Relaxed surfaces of GeSi3C4 (P63mc)

Miller indices refer to the conventional cell with roughly a = 6.2 Å, c = 10.2 Å. A slab's termination, or an adsorbate's site, needn't be the most stable one. Unless it was free, the lattice is the bulk crystal's, which may come from another functional.

A (20-21) slab (64 C, 16 Ge and 48 Si atoms), relaxed in r2SCAN+rVV10 with the first 52 atoms held:
128
Lattice="6.2197 0 0 3.1098 21.0834 0 0 0 24.2663" pbc="T T F"
Si 1.556 9.164 10.347
Si 4.664 9.164 10.347
Si 3.11 19.705 10.349
Ge 6.22 19.714 10.35
Si 3.11 6.478 10.549
C 1.509 3.16 10.591
C 4.711 3.16 10.591
Ge 6.22 6.469 10.564
C 3.11 13.756 10.633
Si 4.65 17.013 10.574
Si 7.789 17.013 10.574
C 6.22 13.681 10.668
C 6.22 0.456 10.784
C 3.11 0.544 10.856
C 4.705 10.98 10.852
C 7.734 10.98 10.852
C 3.11 8.323 10.999
C 6.22 8.37 11.067
C 4.619 18.844 11.076
C 7.821 18.844 11.076
Si 6.22 3.549 11.649
Ge 3.11 3.557 11.652
Si 4.666 14.091 11.65
Si 7.774 14.091 11.65
C 4.624 15.919 12.109
C 7.815 15.919 12.109
C 6.22 5.359 12.177
C 3.11 5.471 12.158
Ge 6.22 0.625 12.734
Si 4.679 11.173 12.727
Si 7.76 11.173 12.727
Si 3.11 0.625 12.752
Ge 3.11 8.484 12.954
Si 6.22 8.476 12.953
Si 4.664 19.018 12.951
Si 7.776 19.018 12.951
C 6.22 2.526 13.237
Si 1.54 5.784 13.177
Si 4.679 5.784 13.177
C 4.711 13.014 13.195
C 7.729 13.014 13.195
Si 3.11 16.332 13.153
Ge 6.22 16.323 13.168
C 3.11 2.452 13.272
C 6.22 10.31 13.388
C 3.11 10.398 13.46
C 4.705 20.834 13.456
C 7.734 20.834 13.456
C 3.11 18.177 13.603
C 1.509 7.615 13.68
C 4.711 7.615 13.68
C 6.22 18.224 13.671
C 3.11 7.714 7.027
C 6.22 7.618 7.051
Ge 3.11 2.079 7.62
Ge 6.22 9.656 7.705
Si 4.645 12.56 7.695
Si 7.795 12.56 7.695
Ge 3.109 17.502 7.74
Si 6.22 2.062 7.801
Si 3.11 9.58 7.759
C 3.11 11.529 7.831
Si 1.574 7.285 7.92
Si 4.645 7.285 7.92
Si 6.22 17.579 7.868
C 6.22 11.651 8.019
Si 4.648 20.363 8.004
Si 7.791 20.363 8.007
C 1.525 1.095 8.149
C 4.694 1.095 8.149
C 6.22 3.753 8.123
C 4.606 14.242 8.118
C 7.833 14.242 8.118
C 3.11 3.784 8.18
C 6.22 19.518 8.31
C 3.11 19.529 8.415
C 1.578 9.087 8.579
C 4.642 9.087 8.579
Si 1.539 4.276 8.983
Si 4.68 4.276 8.983
Si 3.11 14.778 9.012
Ge 6.22 14.779 8.98
C 1.6 6.089 9.441
C 4.62 6.089 9.441
C 3.11 16.601 9.549
C 6.22 16.701 9.561
Ge 3.11 11.856 10.121
Si 6.22 11.851 10.144
Si 1.547 1.351 10.168
Si 4.673 1.351 10.169
Si 1.547 2.846 14.227
Si 4.673 2.846 14.227
Si 6.22 13.391 14.206
Ge 3.11 13.427 14.265
C 1.529 4.642 14.681
C 4.691 4.642 14.681
C 6.22 15.187 14.707
C 3.11 15.281 14.86
Ge 6.22 10.307 15.368
Si 3.11 10.405 15.426
Si 4.668 21.049 15.415
Si 7.771 21.049 15.415
Si 6.22 5.125 15.636
Si 6.22 18.377 15.603
Si 1.572 7.723 15.668
Si 4.648 7.723 15.668
C 6.22 12.192 15.741
C 1.574 1.833 15.819
C 4.646 1.833 15.819
Ge 3.11 5.012 15.811
Si 4.743 15.705 15.781
Si 7.697 15.705 15.781
Ge 3.11 18.386 15.762
C 6.22 20.205 15.874
C 1.618 9.538 15.965
C 4.602 9.539 15.965
C 3.11 12.324 16.008
C 3.11 20.291 15.952
C 3.11 6.847 16.138
C 6.22 6.839 16.064
C 4.732 17.468 16.116
C 7.708 17.468 16.116
Si 3.11 2.542 16.557
Si 4.77 12.735 16.736
Si 7.669 12.735 16.736
Ge 6.22 2.582 16.842
C 5.531 14.417 17.094
C 6.909 14.417 17.094

A (20-23) slab (80 C, 20 Ge and 60 Si atoms), relaxed in r2SCAN+rVV10 with the first 64 atoms held:
160
Lattice="6.2197 0 0 3.1098 26.0119 0 0 0 23.652" pbc="T T F"
Ge 3.11 8.865 10.009
Si 6.22 8.858 10.025
Si 4.679 21.88 10.006
Si 7.76 21.88 10.006
Si 3.11 11.98 10.186
Ge 6.22 11.986 10.192
Si 4.666 24.984 10.187
Si 7.774 24.984 10.187
C 1.514 7.775 10.32
C 4.705 7.775 10.32
C 6.22 20.824 10.265
Si 1.54 2.082 10.371
Si 4.679 2.082 10.371
Ge 3.11 15.089 10.361
Si 6.22 15.103 10.351
C 3.11 20.876 10.366
Ge 3.11 4.646 11.247
Si 6.22 4.639 11.243
C 6.22 10.324 11.233
C 3.11 10.406 11.231
Si 4.666 17.646 11.241
Si 7.774 17.646 11.241
C 4.711 23.379 11.171
C 7.729 23.379 11.171
C 1.514 0.464 11.339
C 4.705 0.464 11.339
C 3.11 13.426 11.394
C 6.22 13.536 11.421
C 6.22 16.614 11.502
C 1.509 3.558 11.564
C 4.711 3.558 11.564
C 3.11 16.63 11.583
Si 1.54 7.201 12.116
Si 4.679 7.201 12.116
Si 3.11 20.191 12.136
Ge 6.22 20.198 12.12
Si 1.554 10.305 12.297
Si 4.666 10.305 12.297
Ge 3.11 23.318 12.302
Si 6.22 23.312 12.296
C 6.22 6.145 12.376
C 4.624 19.107 12.431
C 7.815 19.107 12.431
Ge 3.11 0.41 12.472
Si 6.22 0.424 12.461
C 3.11 6.197 12.477
Si 4.65 13.415 12.481
Si 7.789 13.415 12.481
C 1.509 8.7 13.281
C 4.711 8.7 13.281
C 3.11 21.657 13.344
C 6.22 21.739 13.341
Si 1.554 2.967 13.352
Si 4.666 2.967 13.352
C 1.595 11.797 13.449
C 4.624 11.797 13.449
Si 3.11 15.971 13.353
Ge 6.22 15.979 13.358
C 6.22 24.759 13.504
C 3.11 24.869 13.532
C 6.22 1.935 13.612
C 3.11 1.951 13.693
C 4.619 14.891 13.675
C 7.821 14.891 13.675
C 3.11 20.054 7.243
C 1.501 1.553 7.251
C 4.718 1.553 7.251
C 1.597 2.906 7.31
C 4.622 2.906 7.309
C 1.584 6.977 7.34
C 4.618 6.978 7.346
Si 3.101 7.87 7.31
Ge 6.211 7.898 7.264
C 6.228 14.527 7.261
C 3.102 14.563 7.294
C 6.22 15.914 7.34
C 6.219 19.987 7.342
Si 4.678 20.866 7.321
Si 7.761 20.866 7.321
C 3.108 15.947 7.389
Ge 3.11 23.744 7.526
Si 1.536 10.712 7.702
Ge 3.11 0.753 8.017
C 3.076 9.599 7.979
Si 4.662 13.845 8.021
Si 6.219 0.816 8.118
Si 7.777 13.825 8.053
C 4.672 22.523 8.136
C 7.768 22.523 8.136
Si 3.109 3.573 8.198
Ge 6.219 3.666 8.158
C 6.224 9.621 8.169
Si 4.64 10.49 8.16
Si 4.682 16.587 8.186
Si 7.756 16.588 8.192
Si 6.22 23.412 8.222
Si 1.551 6.257 9.042
Si 4.663 6.26 9.049
C 1.607 12.133 8.992
C 4.611 12.117 8.961
Si 6.22 19.246 9.041
Ge 3.11 19.259 9.039
C 6.22 25.035 9.043
C 3.11 25.158 9.047
C 3.107 5.196 9.274
C 4.709 18.154 9.346
C 7.73 18.159 9.347
C 6.22 2.147 9.41
C 3.11 2.151 9.427
C 6.218 5.251 9.383
C 4.71 15.124 9.366
C 7.729 15.14 9.371
Si 3.11 5.504 14.234
Ge 6.221 5.517 14.23
Si 4.658 18.54 14.209
Si 7.781 18.541 14.209
Ge 3.11 8.551 14.37
Si 6.219 8.586 14.374
C 3.11 17.523 14.444
Si 4.654 21.595 14.394
Si 7.785 21.595 14.394
C 1.599 4.471 14.511
C 4.622 4.472 14.51
Si 3.11 11.811 14.607
Ge 6.22 11.806 14.645
C 6.22 17.59 14.556
Si 4.672 24.788 14.624
Si 7.768 24.788 14.623
C 3.11 6.946 15.422
C 6.221 7.068 15.413
C 4.636 20.017 15.367
C 7.804 20.017 15.367
Si 3.11 1.32 15.55
C 3.11 13.319 15.628
Si 4.638 14.32 15.592
Si 7.8 14.321 15.591
C 4.666 23.119 15.607
C 7.773 23.119 15.607
C 1.614 0.285 15.651
C 4.606 0.286 15.65
Ge 6.22 1.278 15.725
C 6.22 10.058 15.682
C 3.11 10.166 15.705
C 6.219 13.406 15.678
Si 6.22 16.706 16.197
Si 1.567 3.777 16.259
Si 4.653 3.774 16.256
Ge 3.109 16.964 16.383
Si 3.11 19.679 16.392
Si 6.22 22.507 16.371
C 3.11 2.914 16.544
Si 1.57 9.426 16.474
Si 4.65 9.426 16.47
C 4.68 15.921 16.547
C 7.758 15.92 16.548
C 6.22 3.007 16.616
Si 1.552 6.88 16.562
Si 4.668 6.886 16.563
Ge 6.22 19.986 16.72
Ge 3.11 22.529 16.742
